Relaxed crystal structures

Eu2Os3B5 (C2), relaxed in PBE:
{"group": "C2", "cell": {"a": 10.704, "b": 4.069, "c": 8.097, "beta": 125.37}, "sites": [["Eu", "4c", 0.1641, 0, 0.7628], ["Os", "2a", 0, 0.2163, 0], ["Os", "4c", 0.1325, 0.485, 0.4036], ["B", "2b", 0, 0.4946, 0.5], ["B", "4c", 0.0249, 0.7231, 0.1194], ["B", "4c", 0.1453, 0.0004, 0.312]]}

NbIr2B2 (Cc), no spin, relaxed in PBE:
{"group": "Cc", "cell": {"a": 8.214, "b": 4.802, "c": 6.071, "beta": 102.42}, "sites": [["Nb", "4a", 0, 0.1119, 0], ["Ir", "4a", 0.1918, 0.6122, 0.1846], ["Ir", "4a", 0.3449, 0.1097, 0.0952], ["B", "4a", 0.0112, 0.3707, 0.3501], ["B", "4a", 0.1983, 0.1952, 0.3544]]}

TaIr2B2 (Cc), relaxed in PBE:
{"group": "Cc", "cell": {"a": 8.189, "b": 4.787, "c": 6.094, "beta": 102.46}, "sites": [["Ta", "4a", 0, 0.1125, 0], ["Ir", "4a", 0.1933, 0.6139, 0.1856], ["Ir", "4a", 0.3459, 0.1124, 0.0951], ["B", "4a", 0.0115, 0.3703, 0.3497], ["B", "4a", 0.1984, 0.1938, 0.3543]]}

TaRh2B2 (P31), relaxed in PBE:
{"group": "P3_1", "cell": {"a": 4.735, "c": 8.824}, "sites": [["Ta", "3a", 0.0007, 0.151, 0], ["Rh", "3a", 0.3248, 0.8136, 0.1246], ["Rh", "3a", 0.6704, 0.4836, 0.0647], ["B", "3a", 0.9191, 0.3646, 0.2354], ["B", "3a", 0.2923, 0.3763, 0.2357]]}

Ca2Ru3B5 (C2), relaxed in PBE:
{"group": "C2", "cell": {"a": 10.379, "b": 4.066, "c": 7.973, "beta": 124.01}, "sites": [["Ca", "4c", 0.1602, 0, 0.7607], ["Ru", "2a", 0, 0.2264, 0], ["Ru", "4c", 0.1341, 0.4907, 0.4034], ["B", "2b", 0, 0.4983, 0.5], ["B", "4c", 0.0333, 0.7303, 0.1214], ["B", "4c", 0.1464, 0.0092, 0.3114]]}

Na2Ir3B5 (C2), relaxed in PBE:
{"group": "C2", "cell": {"a": 10.492, "b": 4.057, "c": 7.857, "beta": 122.82}, "sites": [["Na", "4c", 0.1591, 0, 0.7706], ["Ir", "2a", 0, 0.222, 0], ["Ir", "4c", 0.1388, 0.5017, 0.4108], ["B", "2b", 0, 0.49, 0.5], ["B", "4c", 0.0399, 0.733, 0.1231], ["B", "4c", 0.1434, 0.0222, 0.311]]}

MgOsB (Fddd), relaxed in PBE:
{"group": "Fddd", "origin": 2, "cell": {"a": 6.631, "b": 9.379, "c": 10.383}, "sites": [["Mg", "16c", 0, 0, 0], ["Os", "16g", 0.125, 0.125, 0.4875], ["B", "16f", 0.125, 0.452, 0.125]]}

Li2OsPtB2 (Fdd2), relaxed in PBE:
{"group": "Fdd2", "cell": {"a": 6.271, "b": 9.212, "c": 10.547}, "sites": [["Li", "16b", 0.1259, 0.1223, 0.125], ["Os", "8a", 0, 0, 0.3758], ["Pt", "8a", 0, 0, 0.6441], ["B", "16b", -0.0163, 0.3239, 0.0025]]}

Sr2Os3B5 (C2), relaxed in PBE:
{"group": "C2", "cell": {"a": 10.886, "b": 4.099, "c": 8.016, "beta": 124.16}, "sites": [["Sr", "4c", 0.1624, 0, 0.768], ["Os", "2a", 0, 0.2253, 0], ["Os", "4c", 0.1351, 0.491, 0.4068], ["B", "2b", 0, 0.4989, 0.5], ["B", "4c", 0.0348, 0.7301, 0.1229], ["B", "4c", 0.1469, 0.0094, 0.3135]]}

CaOs2B2 (Fddd), no spin, relaxed in PBE:
{"group": "Fddd", "origin": 2, "cell": {"a": 6.641, "b": 9.033, "c": 9.932}, "sites": [["Ca", "8a", 0.125, 0.125, 0.125], ["Os", "16g", 0.125, 0.125, 0.4893], ["B", "16f", 0.125, 0.4366, 0.125]]}

Y2Os3B5 (C2), relaxed in PBE:
{"group": "C2", "cell": {"a": 10.43, "b": 4.024, "c": 8.164, "beta": 126.32}, "sites": [["Y", "4c", 0.1666, 0, 0.7573], ["Os", "2a", 0, 0.195, 0], ["Os", "4c", 0.1295, 0.4739, 0.4001], ["B", "2b", 0, 0.4882, 0.5], ["B", "4c", 0.0053, 0.7059, 0.1097], ["B", "4c", 0.1432, -0.0178, 0.3076]]}
